Relaxed point defects in ScTaO4 (P2/c)

Each is one defect in a periodic cell, named by the atoms that it adds and removes. Nearby atoms may have rearranged, and its site needn't be the most stable one. Unless it was free, the lattice is the bulk crystal's, which may come from another functional.

W in place of one Ta atom (O64Sc16Ta15W, charge -1, atomic moments summing to 1.9 μB), loosely relaxed in r2SCAN:
96
Lattice="9.613 -5.6896 -0.0006 -9.613 -5.6896 0.0006 0.2522 -5.6896 -10.2183" pbc="T T T"
O -3.215 -14.834 -9.888
O 1.608 -14.836 -9.895
O -3.2 -9.143 -9.892
O 1.601 -9.135 -9.886
O 6.205 -12.037 -9.751
O -3.432 -12.034 -9.733
O 1.333 -12.042 -9.725
O 1.377 -6.341 -9.731
Sc 0.241 -10.415 -8.954
Sc 0.224 -16.05 -8.945
W 2.625 -13.272 -8.939
Ta -2.19 -13.221 -8.937
Sc -4.586 -10.363 -8.939
Sc 5.01 -10.414 -8.929
Ta -2.173 -7.532 -8.946
Ta 2.625 -7.526 -8.942
O -5.739 -12.032 -8.15
O 3.916 -12.047 -8.159
O -0.93 -6.343 -8.152
O -0.957 -12.036 -8.131
O -1.165 -14.833 -7.991
O -5.965 -9.15 -7.985
O -1.149 -9.144 -7.995
O 3.647 -9.138 -7.998
O -3.265 -7.935 -7.343
O 1.538 -7.926 -7.335
O 6.334 -7.934 -7.326
O 1.517 -13.612 -7.224
O -3.491 -10.725 -7.183
O 1.303 -10.715 -7.172
O 6.12 -10.733 -7.171
O 1.3 -5.038 -7.181
Sc 0.165 -12.384 -6.38
Ta -7.085 -9.517 -6.385
Ta -2.235 -9.543 -6.392
Ta 2.563 -9.549 -6.392
Ta 7.36 -9.545 -6.382
Sc -4.677 -6.72 -6.412
Sc 0.156 -6.695 -6.395
Sc 4.956 -6.679 -6.388
O -5.81 -10.712 -5.599
O -1 -10.713 -5.569
O 3.805 -10.731 -5.59
O -1 -5.036 -5.59
O 3.586 -7.929 -5.453
O -6.016 -7.943 -5.406
O -1.219 -7.927 -5.441
O 8.388 -7.933 -5.434
O -3.331 -9.134 -4.785
O 1.47 -9.134 -4.793
O 6.276 -9.138 -4.775
O 1.474 -3.459 -4.742
O 1.251 -12.026 -4.603
O -3.557 -6.349 -4.631
O 1.247 -6.345 -4.639
O 6.056 -6.34 -4.631
Sc -4.722 -10.36 -3.848
Sc 0.108 -10.36 -3.815
Sc 4.908 -10.391 -3.843
Ta -7.116 -7.526 -3.819
Ta -2.307 -7.522 -3.831
Ta 2.499 -7.525 -3.845
Ta 7.304 -7.519 -3.831
Sc 0.089 -4.7 -3.823
O 3.744 -6.338 -3.059
O -1.058 -12.03 -3.033
O -5.863 -6.346 -3.027
O -1.059 -6.348 -3.034
O -6.085 -9.134 -2.87
O -1.287 -9.135 -2.881
O 3.525 -9.149 -2.922
O -1.281 -3.449 -2.89
O 1.398 -7.944 -2.26
O -3.396 -7.928 -2.222
O 6.221 -7.932 -2.23
O 1.411 -2.239 -2.211
O 1.193 -10.711 -2.062
O -3.616 -5.037 -2.075
O 1.193 -5.04 -2.076
O 5.997 -5.026 -2.094
Ta -2.383 -9.544 -1.274
Ta 2.474 -9.518 -1.281
Sc -4.773 -6.697 -1.271
Sc 0.063 -6.717 -1.25
Sc 4.829 -6.696 -1.281
Ta -2.365 -3.856 -1.281
Ta 2.435 -3.859 -1.271
Sc 0.043 -0.989 -1.276
O -1.125 -10.723 -0.481
O -5.916 -5.041 -0.484
O -1.123 -5.043 -0.493
O 3.694 -5.026 -0.491
O 3.476 -7.925 -0.44
O -1.349 -7.938 -0.319
O -1.337 -2.243 -0.339
O 3.46 -2.237 -0.329

W in place of one Ta atom (O64Sc16Ta15W, charge -3), loosely relaxed in r2SCAN:
96
Lattice="9.613 -5.6896 -0.0006 -9.613 -5.6896 0.0006 0.2522 -5.6896 -10.2183" pbc="T T T"
O 1.602 -14.825 -9.915
O -3.145 -9.162 -9.91
O 6.384 -9.184 -9.881
O 1.596 -9.144 -9.861
O -3.407 -12.123 -9.816
O 1.327 -12.098 -9.653
O 6.197 -12.063 -9.746
O 1.389 -6.33 -9.722
Sc -4.473 -10.474 -9.027
Ta -2.14 -7.54 -8.96
Sc 0.266 -16.013 -8.905
Ta -2.186 -13.255 -8.914
Sc 0.274 -10.49 -8.946
Sc 4.988 -10.454 -8.914
Ta 2.619 -7.531 -8.936
W 2.623 -13.477 -8.713
O -5.702 -12.079 -8.187
O 3.891 -12.068 -8.179
O -0.923 -6.334 -8.169
O -1.021 -12.009 -8.109
O -5.717 -9.279 -8.15
O -1.194 -14.844 -7.976
O 3.628 -9.163 -8.001
O -1.134 -9.131 -8.005
O -3.242 -7.903 -7.342
O 1.549 -7.89 -7.314
O 6.311 -7.927 -7.312
O 1.301 -13.432 -7.19
O -3.421 -10.735 -7.202
O 6.1 -10.726 -7.152
O 1.283 -4.983 -7.173
O 1.262 -10.659 -7.125
Ta -7.054 -9.255 -6.634
Ta -2.248 -9.491 -6.401
Ta 2.557 -9.522 -6.381
Ta 7.314 -9.521 -6.359
Sc -4.719 -6.734 -6.435
Sc 0.187 -6.598 -6.409
Sc 4.901 -6.566 -6.363
Sc 0.042 -12.277 -6.287
O -5.766 -10.655 -5.645
O 3.785 -10.731 -5.601
O -1.018 -4.995 -5.573
O -1.024 -10.623 -5.504
O 3.583 -7.915 -5.452
O -6.022 -7.92 -5.389
O -1.205 -7.87 -5.442
O 8.325 -7.9 -5.408
O -3.337 -9.102 -4.797
O 1.476 -9.115 -4.769
O -8.157 -9.1 -4.714
O 6.244 -9.137 -4.741
O -3.558 -6.346 -4.633
O 1.243 -6.331 -4.623
O 6.029 -6.321 -4.606
O 1.201 -11.978 -4.547
Sc -4.793 -10.318 -3.914
Sc 4.881 -10.432 -3.841
Sc 0.12 -10.309 -3.763
Ta -7.201 -7.57 -3.841
Ta -2.28 -7.494 -3.832
Ta 2.498 -7.503 -3.844
Ta 7.265 -7.493 -3.797
Sc 0.13 -4.667 -3.838
O -5.884 -6.371 -3.062
O -1.083 -12.011 -3.014
O -1.049 -6.337 -3.007
O 3.732 -6.324 -3.037
O -1.296 -9.12 -2.874
O 3.543 -9.129 -2.92
O -1.28 -3.434 -2.9
O -6.092 -9.115 -2.831
O 1.406 -7.939 -2.265
O -3.391 -7.937 -2.228
O 6.208 -7.935 -2.198
O 1.387 -2.234 -2.173
O -3.601 -5.048 -2.09
O 1.195 -5.043 -2.06
O 5.976 -5.033 -2.092
O 1.193 -10.679 -2.03
Ta -2.409 -9.559 -1.272
Ta 2.518 -9.49 -1.257
Sc -4.808 -6.748 -1.335
Sc 4.794 -6.703 -1.258
Ta -2.338 -3.879 -1.302
Ta 2.427 -3.861 -1.253
Sc 0.043 -0.942 -1.262
Sc 0.111 -6.739 -1.178
O -1.133 -10.715 -0.474
O -5.882 -5.08 -0.547
O -1.1 -5.048 -0.491
O 3.686 -5.033 -0.484
O 3.465 -7.954 -0.374
O -1.318 -2.234 -0.359
O -1.343 -7.96 -0.297
O 3.451 -2.251 -0.325

W in place of one Ta atom (O64Sc16Ta15W, charge -2, atomic moments summing to 0.9 μB), loosely relaxed in r2SCAN:
96
Lattice="9.613 -5.6896 -0.0006 -9.613 -5.6896 0.0006 0.2522 -5.6896 -10.2183" pbc="T T T"
O 1.618 -14.865 -9.862
O -3.156 -9.169 -9.906
O 1.599 -9.154 -9.876
O 6.38 -9.194 -9.883
O -3.412 -12.12 -9.808
O 1.34 -12.106 -9.663
O 6.183 -12.075 -9.738
O 1.372 -6.356 -9.731
Sc -4.481 -10.474 -9.014
Ta -2.15 -7.555 -8.963
Sc 0.203 -16.058 -8.949
Ta -2.187 -13.259 -8.922
Sc 0.276 -10.486 -8.946
Sc 4.994 -10.45 -8.925
Ta 2.616 -7.542 -8.943
W 2.629 -13.446 -8.742
O -5.712 -12.08 -8.184
O -0.927 -6.349 -8.164
O 3.876 -12.111 -8.132
O -1.01 -12.025 -8.115
O -5.726 -9.253 -8.102
O -1.194 -14.858 -7.984
O 3.629 -9.176 -8.004
O -1.138 -9.145 -8.004
O -3.236 -7.914 -7.337
O 1.55 -7.906 -7.318
O 6.316 -7.938 -7.317
O 1.319 -13.488 -7.222
O -3.432 -10.746 -7.201
O 6.104 -10.735 -7.164
O 1.298 -4.981 -7.216
O 1.274 -10.687 -7.13
Ta -7.061 -9.327 -6.614
Ta -2.245 -9.514 -6.399
Ta 2.563 -9.54 -6.38
Ta 7.326 -9.531 -6.361
Sc -4.642 -6.717 -6.386
Sc 0.18 -6.632 -6.405
Sc 4.905 -6.599 -6.371
Sc 0.05 -12.3 -6.307
O -5.786 -10.665 -5.642
O 3.808 -10.73 -5.598
O -1.005 -5.01 -5.585
O -1.02 -10.653 -5.514
O -6.04 -7.906 -5.456
O -1.201 -7.89 -5.442
O 3.581 -7.928 -5.445
O 8.338 -7.92 -5.416
O -3.343 -9.108 -4.802
O 1.478 -9.136 -4.768
O -8.124 -9.134 -4.734
O 6.252 -9.147 -4.747
O 1.216 -12.008 -4.571
O -3.54 -6.343 -4.619
O 1.245 -6.343 -4.635
O 6.032 -6.336 -4.615
Sc -4.779 -10.349 -3.908
Ta -7.179 -7.576 -3.853
Sc 4.884 -10.417 -3.826
Sc 0.12 -10.335 -3.772
Ta -2.269 -7.513 -3.825
Ta 2.488 -7.522 -3.84
Ta 7.268 -7.51 -3.804
Sc 0.134 -4.676 -3.84
O -5.877 -6.381 -3.07
O -1.077 -12.029 -3.026
O -1.042 -6.348 -3.012
O 3.727 -6.341 -3.038
O -1.297 -9.139 -2.881
O 3.538 -9.139 -2.899
O -1.277 -3.448 -2.899
O -6.079 -9.126 -2.849
O 1.395 -7.957 -2.255
O -3.387 -7.945 -2.225
O 6.208 -7.949 -2.206
O 1.396 -2.253 -2.201
O -3.606 -5.058 -2.081
O 1.202 -5.054 -2.068
O 5.972 -5.049 -2.092
O 1.191 -10.699 -2.029
Ta -2.416 -9.569 -1.281
Ta 2.5 -9.51 -1.251
Sc -4.805 -6.75 -1.331
Sc 4.791 -6.723 -1.264
Ta -2.337 -3.888 -1.3
Ta 2.437 -3.872 -1.262
Sc 0.044 -0.983 -1.28
Sc 0.101 -6.738 -1.187
O -1.146 -10.744 -0.492
O -5.896 -5.08 -0.529
O -1.101 -5.06 -0.488
O 3.684 -5.05 -0.478
O 3.444 -7.953 -0.367
O -1.326 -2.25 -0.359
O -1.34 -7.98 -0.299
O 3.453 -2.26 -0.331

W in place of one Ta atom (O160Sc40Ta39W, charge +1), relaxed in r2SCAN:
240
Lattice="-14.5455 0 5.11 -9.4869 11.3792 -5.1086 -9.4869 -11.3792 -5.1086" pbc="T T T"
Ta -16.602 -1.826 -8.94
Sc -19.019 1.001 -8.942
O -20.16 -0.651 -8.147
O -15.354 -0.643 -8.141
O -15.576 -3.439 -7.993
O -20.373 2.251 -7.989
O -15.598 2.259 -8.017
O -17.674 3.465 -7.402
O -17.689 -2.236 -7.334
O -22.72 0.66 -7.183
O -17.914 0.67 -7.187
Sc -14.261 -6.697 -6.388
Ta -21.471 -3.857 -6.386
Ta -16.664 -3.853 -6.387
Sc -23.875 -1.003 -6.385
Sc -19.071 -1.009 -6.385
Sc -14.255 -1.022 -6.389
Ta -21.47 1.838 -6.386
Ta -16.652 1.819 -6.376
Ta -11.862 1.833 -6.381
Sc -19.084 4.701 -6.385
Sc -14.24 4.683 -6.357
Ta -11.87 7.518 -6.39
O -20.224 -5.036 -5.587
O -15.414 -5.034 -5.592
O -10.587 -5.041 -5.58
O -29.837 0.67 -5.583
O -25.031 0.661 -5.587
O -20.221 0.657 -5.594
O -15.412 0.653 -5.594
O -10.612 0.654 -5.588
O -15.415 6.332 -5.605
O -10.62 6.342 -5.592
O -15.656 3.455 -5.468
O -15.638 -7.931 -5.435
O -10.818 -7.932 -5.438
O -25.251 -2.242 -5.435
O -20.447 -2.241 -5.439
O -15.638 -2.24 -5.438
O -10.825 -2.248 -5.429
O -10.839 3.447 -5.436
O -25.263 3.456 -5.432
O -20.444 3.456 -5.439
O -10.844 9.129 -5.443
O -12.937 -9.13 -4.781
O -22.558 -3.444 -4.779
O -17.752 -3.441 -4.78
O -12.938 -3.448 -4.779
O -22.56 2.249 -4.784
O -12.955 2.249 -4.779
O -27.377 2.251 -4.782
O -17.761 2.254 -4.81
O -12.955 7.935 -4.784
O -17.977 -6.337 -4.623
O -13.162 -6.341 -4.63
O -27.591 -0.651 -4.623
O -13.17 -0.65 -4.629
O -32.396 -0.643 -4.63
O -22.784 -0.648 -4.626
O -17.972 -0.641 -4.634
O -22.786 5.04 -4.626
O -17.98 5.041 -4.638
O -13.174 5.036 -4.625
Sc -14.325 -10.365 -3.833
Ta -16.727 -7.519 -3.831
Ta -11.914 -7.521 -3.835
W -7.115 -7.546 -3.831
Sc -23.934 -4.674 -3.832
Sc -19.128 -4.675 -3.834
Sc -14.321 -4.681 -3.835
Sc -9.535 -4.643 -3.809
Ta -26.337 -1.833 -3.83
Ta -21.535 -1.829 -3.834
Ta -16.729 -1.825 -3.836
Ta -11.921 -1.828 -3.832
Ta -7.115 -1.837 -3.831
Sc -28.731 1 -3.829
Sc -23.938 1.014 -3.829
Sc -19.137 1.013 -3.835
Sc -14.316 1.007 -3.821
Sc -9.516 1.008 -3.828
Ta -26.349 3.858 -3.827
Ta -21.536 3.861 -3.83
Ta -16.732 3.864 -3.839
Ta -11.918 3.854 -3.823
Ta -7.115 3.859 -3.832
Sc -19.134 6.705 -3.828
Sc -14.329 6.706 -3.829
Sc -9.52 6.701 -3.833
Ta -11.926 9.546 -3.832
Ta -16.728 9.55 -3.827
O -5.932 -6.399 -3.068
O -10.647 -6.339 -3.054
O -25.089 -6.343 -3.037
O -20.283 -6.339 -3.024
O -15.477 -6.339 -3.036
O -20.284 -0.651 -3.038
O -10.673 -0.65 -3.033
O -5.866 -0.66 -3.037
O -25.092 -0.649 -3.034
O -15.476 -0.65 -3.038
O -25.102 5.038 -3.032
O -20.286 5.042 -3.038
O -15.479 5.036 -3.045
O -10.673 5.037 -3.033
O -5.864 5.039 -3.036
O -15.479 10.732 -3.036
O -20.502 -9.125 -2.852
O -15.703 -9.13 -2.878
O -6.094 -3.464 -2.887
O -25.309 -3.445 -2.878
O -20.509 -3.446 -2.883
O -15.7 -3.443 -2.886
O -10.894 -3.44 -2.875
O -25.327 2.249 -2.881
O -20.513 2.246 -2.884
O -15.711 2.245 -2.902
O -10.898 2.245 -2.877
O -6.09 2.243 -2.884
O -20.512 7.938 -2.882
O -15.705 7.935 -2.883
O -10.901 7.933 -2.885
O -22.607 -7.924 -2.194
O -17.819 -7.923 -2.222
O -13 -7.923 -2.229
O -27.42 -2.25 -2.219
O -8.206 -2.25 -2.229
O -22.62 -2.246 -2.223
O -17.813 -2.24 -2.23
O -13.01 -2.243 -2.226
O -27.446 3.447 -2.224
O -22.625 3.448 -2.227
O -17.819 3.449 -2.239
O -13.008 3.447 -2.218
O -8.202 3.448 -2.224
O -17.816 9.138 -2.223
O -13.012 9.137 -2.226
O -18.042 -10.723 -2.067
O -27.643 -5.037 -2.069
O -22.848 -5.047 -2.056
O -18.041 -5.036 -2.065
O -13.231 -5.035 -2.073
O -8.428 -5.036 -2.078
O -27.658 0.654 -2.066
O -22.849 0.655 -2.07
O -18.043 0.657 -2.079
O -13.232 0.655 -2.065
O -8.427 0.651 -2.07
O -27.676 6.338 -2.081
O -22.849 6.345 -2.069
O -18.039 6.343 -2.074
O -13.236 6.344 -2.074
O -8.428 6.347 -2.073
Ta -21.611 -9.561 -1.285
Ta -16.794 -9.541 -1.275
Sc -24.023 -6.697 -1.304
Sc -19.179 -6.679 -1.277
Sc -14.388 -6.697 -1.276
Ta -26.393 -3.861 -1.271
Ta -21.596 -3.854 -1.279
Ta -16.782 -3.851 -1.284
Ta -11.995 -3.851 -1.269
Ta -7.181 -3.854 -1.274
Sc -24.001 -1.008 -1.278
Sc -19.194 -1.008 -1.279
Sc -14.388 -1.009 -1.276
Sc -9.582 -1.008 -1.274
Sc -4.775 -1.008 -1.275
Ta -21.598 1.834 -1.276
Ta -16.792 1.835 -1.287
Ta -11.984 1.835 -1.267
Ta -7.178 1.834 -1.277
Sc -24.002 4.682 -1.274
Sc -19.199 4.685 -1.279
Sc -14.388 4.686 -1.276
Sc -9.577 4.685 -1.274
Ta -21.599 7.526 -1.275
Ta -16.792 7.523 -1.276
Sc -19.193 10.371 -1.277
O -20.348 -5.036 -0.475
O -15.545 -5.035 -0.48
O -10.735 -5.036 -0.488
O -20.35 0.651 -0.482
O -15.545 0.655 -0.488
O -10.734 0.657 -0.474
O -5.927 0.654 -0.482
O -1.119 0.654 -0.487
O -20.348 6.347 -0.48
O -15.54 6.344 -0.479
O -20.59 -7.915 -0.259
O -20.57 -2.25 -0.324
O -15.766 -2.243 -0.327
O -10.964 -2.241 -0.323
O -6.156 -2.246 -0.329
O -20.574 3.447 -0.329
O -15.768 3.447 -0.335
O -10.957 3.448 -0.314
O -20.574 9.143 -0.327
O -22.683 -3.464 0.334
O -17.883 -3.44 0.322
O -13.077 -3.442 0.333
O -8.267 -3.446 0.33
O -22.686 2.243 0.33
O -17.878 2.246 0.324
O -13.065 2.245 0.348
O -8.264 2.247 0.331
O -22.687 7.94 0.331
O -17.876 7.934 0.332
O -22.666 -9.12 0.354
O -22.845 -6.4 0.515
O -18.129 -6.339 0.501
O -22.91 -0.66 0.484
O -18.103 -0.65 0.48
O -8.492 -0.651 0.485
O -13.3 -0.65 0.485
O -3.684 -0.649 0.481
O -22.912 5.038 0.483
O -18.104 5.037 0.48
O -13.297 5.036 0.491
Sc -14.455 -4.681 1.282
Sc -19.241 -4.643 1.256
Ta -16.855 -1.828 1.279
Ta -12.048 -1.825 1.283
Sc -19.26 1.009 1.275
Sc -14.46 1.007 1.268
Sc -9.639 1.013 1.282
Ta -16.858 3.854 1.27
Ta -12.044 3.864 1.286
Sc -19.256 6.701 1.28
O -15.606 -0.65 2.076
O -10.804 -0.641 2.081
O -15.838 -3.448 2.226
O -15.822 2.248 2.225
O -17.951 -2.248 2.876
O -13.138 -2.239 2.885
O -17.937 3.447 2.883
O -18.164 0.654 3.035
O -13.364 0.652 3.041
Sc -14.522 -1.022 3.836
Ta -16.915 1.833 3.828

W in place of one Ta atom (O160Sc40Ta39W, atomic moments summing to 1 μB), relaxed in r2SCAN:
240
Lattice="-14.5455 0 5.11 -9.4869 11.3792 -5.1086 -9.4869 -11.3792 -5.1086" pbc="T T T"
Sc -19.005 1.01 -8.938
O -15.355 -0.647 -8.15
O -20.158 -0.653 -8.148
O -15.576 -3.443 -7.993
O -20.381 2.246 -7.991
O -15.593 2.259 -8.013
O -17.689 -2.241 -7.337
O -17.68 3.461 -7.326
O -22.719 0.655 -7.182
O -17.92 0.655 -7.182
Sc -14.261 -6.697 -6.385
Ta -21.473 -3.857 -6.387
Ta -16.665 -3.856 -6.388
Ta -11.852 -3.859 -6.38
Sc -23.874 -1.009 -6.386
Sc -19.068 -1.007 -6.387
Sc -14.267 -1.003 -6.391
Ta -21.471 1.834 -6.385
Ta -16.678 1.852 -6.394
Sc -19.057 4.677 -6.388
Sc -14.289 4.672 -6.414
Ta -11.866 7.516 -6.388
O -20.224 -5.037 -5.591
O -15.415 -5.034 -5.592
O -10.597 -5.039 -5.583
O -29.832 0.648 -5.591
O -25.026 0.652 -5.591
O -20.224 0.652 -5.591
O -15.418 0.668 -5.606
O -10.611 0.652 -5.591
O -15.423 6.338 -5.594
O -10.613 6.341 -5.593
O -15.639 -7.932 -5.438
O -10.825 -7.933 -5.434
O -25.253 -2.243 -5.434
O -20.448 -2.243 -5.439
O -15.641 -2.24 -5.44
O -10.832 -2.245 -5.432
O -25.249 3.444 -5.438
O -20.447 3.447 -5.437
O -15.638 3.442 -5.428
O -10.837 3.447 -5.439
O -10.836 9.133 -5.438
O -12.942 -9.134 -4.78
O -22.561 -3.449 -4.78
O -17.754 -3.446 -4.783
O -12.944 -3.448 -4.777
O -27.359 2.239 -4.78
O -22.559 2.244 -4.78
O -17.762 2.249 -4.784
O -12.945 2.24 -4.78
O -12.949 7.93 -4.78
O -17.977 -6.343 -4.631
O -13.169 -6.342 -4.627
O -27.591 -0.653 -4.623
O -22.784 -0.653 -4.627
O -17.979 -0.653 -4.627
O -13.177 -0.651 -4.631
O -32.396 -0.649 -4.629
O -22.784 5.038 -4.626
O -17.977 5.04 -4.621
O -13.179 5.031 -4.637
Sc -14.323 -10.371 -3.832
Ta -16.728 -7.522 -3.833
Ta -11.919 -7.519 -3.83
Sc -23.935 -4.681 -3.824
Sc -19.129 -4.681 -3.833
Sc -14.327 -4.679 -3.831
Sc -9.528 -4.659 -3.812
Ta -31.148 -1.83 -3.833
Ta -26.342 -1.834 -3.828
Ta -21.535 -1.833 -3.833
Ta -16.729 -1.833 -3.833
Ta -11.928 -1.828 -3.831
Ta -7.116 -1.833 -3.83
Sc -28.744 1.016 -3.833
Sc -23.937 1.009 -3.831
Sc -19.133 1.008 -3.833
Sc -14.332 1.012 -3.84
Sc -9.522 1.011 -3.832
Ta -26.339 3.855 -3.832
Ta -21.533 3.858 -3.832
Ta -16.73 3.858 -3.828
Ta -11.93 3.861 -3.836
Ta -7.115 3.858 -3.832
Sc -19.132 6.699 -3.832
Sc -14.327 6.689 -3.838
Sc -9.521 6.699 -3.835
Ta -16.728 9.546 -3.83
Ta -11.921 9.545 -3.833
O -5.862 -6.349 -3.073
O -25.084 -6.349 -3.025
O -20.281 -6.345 -3.036
O -15.478 -6.342 -3.037
O -10.67 -6.337 -3.038
O -25.092 -0.653 -3.035
O -20.286 -0.654 -3.036
O -5.867 -0.653 -3.036
O -15.481 -0.65 -3.04
O -10.677 -0.649 -3.036
O -25.091 5.036 -3.034
O -20.286 5.038 -3.033
O -15.481 5.037 -3.03
O -10.677 5.039 -3.04
O -5.865 5.038 -3.036
O -15.477 10.726 -3.036
O -20.504 -9.136 -2.881
O -15.701 -9.136 -2.885
O -25.314 -3.448 -2.877
O -20.511 -3.448 -2.887
O -15.704 -3.444 -2.884
O -10.899 -3.438 -2.876
O -6.094 -3.445 -2.883
O -25.312 2.243 -2.88
O -20.51 2.243 -2.883
O -15.707 2.242 -2.882
O -10.9 2.244 -2.882
O -6.09 2.244 -2.884
O -20.511 7.934 -2.882
O -15.701 7.931 -2.883
O -10.897 7.933 -2.884
O -22.606 -7.926 -2.208
O -17.814 -7.933 -2.226
O -13.007 -7.929 -2.226
O -27.427 -2.244 -2.219
O -22.625 -2.245 -2.228
O -17.818 -2.243 -2.227
O -13.014 -2.24 -2.226
O -8.208 -2.24 -2.227
O -27.433 3.442 -2.231
O -22.622 3.447 -2.225
O -17.818 3.447 -2.222
O -13.012 3.449 -2.225
O -8.203 3.448 -2.227
O -17.813 9.136 -2.222
O -13.009 9.137 -2.226
O -18.038 -10.728 -2.072
O -27.648 -5.036 -2.069
O -22.848 -5.046 -2.054
O -18.037 -5.038 -2.077
O -13.235 -5.035 -2.072
O -8.44 -5.023 -2.064
O -27.656 0.656 -2.076
O -22.847 0.653 -2.071
O -18.042 0.654 -2.072
O -13.239 0.657 -2.075
O -8.429 0.655 -2.073
O -27.661 6.339 -2.073
O -22.848 6.343 -2.07
O -18.04 6.345 -2.07
O -13.235 6.342 -2.075
O -8.429 6.345 -2.076
Ta -21.593 -9.561 -1.291
Ta -16.787 -9.548 -1.279
Sc -24.003 -6.704 -1.277
Sc -19.187 -6.696 -1.273
Sc -14.388 -6.697 -1.276
Ta -21.596 -3.852 -1.278
Ta -16.792 -3.856 -1.276
Ta -11.989 -3.856 -1.27
Ta -7.181 -3.855 -1.276
Sc -24.002 -1.008 -1.276
Sc -19.194 -1.009 -1.277
Sc -14.391 -1.007 -1.28
Sc -9.585 -1.007 -1.278
Sc -4.775 -1.01 -1.277
Ta -26.404 1.834 -1.277
Ta -21.598 1.834 -1.277
Ta -16.794 1.834 -1.277
Ta -11.988 1.834 -1.279
Ta -7.178 1.833 -1.278
Ta -2.37 1.832 -1.277
Sc -24.002 4.679 -1.276
Sc -19.195 4.684 -1.275
Sc -14.388 4.683 -1.274
Sc -9.584 4.682 -1.282
Ta -21.598 7.523 -1.276
Ta -16.788 7.522 -1.275
Sc -19.191 10.368 -1.275
O -20.349 -5.038 -0.495
O -15.54 -5.035 -0.482
O -10.74 -5.035 -0.48
O -20.349 0.654 -0.481
O -15.545 0.652 -0.483
O -10.737 0.655 -0.481
O -5.928 0.653 -0.483
O -1.119 0.654 -0.482
O -20.348 6.345 -0.478
O -15.54 6.343 -0.473
O -20.531 -7.959 -0.301
O -20.575 -2.243 -0.328
O -15.766 -2.242 -0.329
O -10.962 -2.241 -0.326
O -6.153 -2.243 -0.328
O -20.572 3.447 -0.328
O -15.765 3.446 -0.326
O -10.961 3.449 -0.328
O -20.573 9.136 -0.328
O -22.678 -9.136 0.316
O -22.683 -3.455 0.333
O -17.88 -3.447 0.326
O -13.075 -3.445 0.333
O -8.267 -3.444 0.333
O -22.686 2.245 0.329
O -17.878 2.244 0.334
O -13.072 2.244 0.334
O -8.266 2.243 0.328
O -22.687 7.935 0.329
O -17.878 7.933 0.331
O -22.9 -6.366 0.549
O -18.09 -6.341 0.476
O -22.913 -0.655 0.483
O -18.105 -0.654 0.483
O -13.299 -0.654 0.48
O -8.491 -0.654 0.481
O -3.683 -0.653 0.48
O -22.91 5.038 0.483
O -18.1 5.037 0.486
O -13.296 5.038 0.488
W -21.672 -7.556 1.233
Sc -19.272 -4.696 1.277
Sc -14.454 -4.682 1.28
Ta -16.857 -1.837 1.277
Ta -12.049 -1.83 1.28
Sc -19.258 1.008 1.278
Sc -14.455 1.004 1.273
Sc -9.639 1.005 1.276
Ta -16.853 3.856 1.28
Ta -12.045 3.859 1.278
Sc -19.256 6.701 1.281
O -15.607 -0.656 2.073
O -10.8 -0.651 2.076
O -15.833 -3.45 2.227
O -15.824 2.243 2.23
O -17.944 -2.244 2.885
O -13.137 -2.242 2.885
O -17.938 3.447 2.887
O -13.359 0.648 3.033
O -18.164 0.652 3.037
Sc -14.519 -1.014 3.833
